Relaxed crystal structures

Pm3Ag2 (P4/mmm), relaxed in r2SCAN:
{"group": "P4/mmm", "cell": {"a": 3.695, "c": 20.064}, "sites": [["Pm", "1a", 0, 0, 0], ["Pm", "1d", 0.5, 0.5, 0.5], ["Pm", "2g", 0, 0, 0.1861], ["Pm", "2g", 0, 0, 0.3709], ["Ag", "2h", 0.5, 0.5, 0.0926], ["Ag", "2h", 0.5, 0.5, 0.279]]}

CsPtAg (P42/mmc), relaxed in r2SCAN:
{"group": "P4_2/mmc", "cell": {"a": 5.109, "c": 9.144}, "sites": [["Cs", "2e", 0, 0, 0.25], ["Ag", "2b", 0.5, 0.5, 0], ["Pt", "2c", 0, 0.5, 0]]}

Cs2Ag2ZnBi2 (C2/m), relaxed in r2SCAN:
{"group": "C2/m", "cell": {"a": 8.246, "b": 7.785, "c": 9.099, "beta": 100.51}, "sites": [["Cs", "4i", 0.2257, 0, 0.3262], ["Ag", "4e", 0.25, 0.25, 0], ["Zn", "2b", 0, 0.5, 0], ["Bi", "4i", 0.2549, 0, 0.7761]]}

Cs3LiAg2Bi2 (C2/m), relaxed in r2SCAN:
{"group": "C2/m", "cell": {"a": 11.577, "b": 6.909, "c": 8.753, "beta": 114.67}, "sites": [["Cs", "2d", 0, 0.5, 0.5], ["Cs", "4i", 0.0897, 0, 0.2631], ["Ag", "4e", 0.25, 0.25, 0], ["Li", "2b", 0, 0.5, 0], ["Bi", "4i", 0.2532, 0, 0.7522]]}

Cs3Ag3Bi2 (Cmce), relaxed in r2SCAN:
{"group": "Cmce", "cell": {"a": 7.315, "b": 21.83, "c": 8.467}, "sites": [["Cs", "4b", 0.5, 0, 0], ["Cs", "8f", 0, 0.1974, 0.5858], ["Ag", "4a", 0, 0, 0], ["Ag", "8e", 0.25, 0.1235, 0.25], ["Bi", "8f", 0, 0.1259, 0.0046]]}

Cs3Ag3Bi2 (C2/m), relaxed in r2SCAN:
{"group": "C2/m", "cell": {"a": 21.689, "b": 7.261, "c": 8.559, "beta": 99.1}, "sites": [["Cs", "2b", 0, 0.5, 0], ["Cs", "2c", 0, 0, 0.5], ["Cs", "4i", 0.2032, 0, 0.5862], ["Cs", "4i", 0.6897, 0, 0.9005], ["Ag", "2a", 0, 0, 0], ["Ag", "2d", 0, 0.5, 0.5], ["Ag", "8j", 0.1214, 0.2222, 0.2233], ["Bi", "4i", 0.1243, 0, -0.0388], ["Bi", "4i", 0.6227, 0, 0.4501]]}
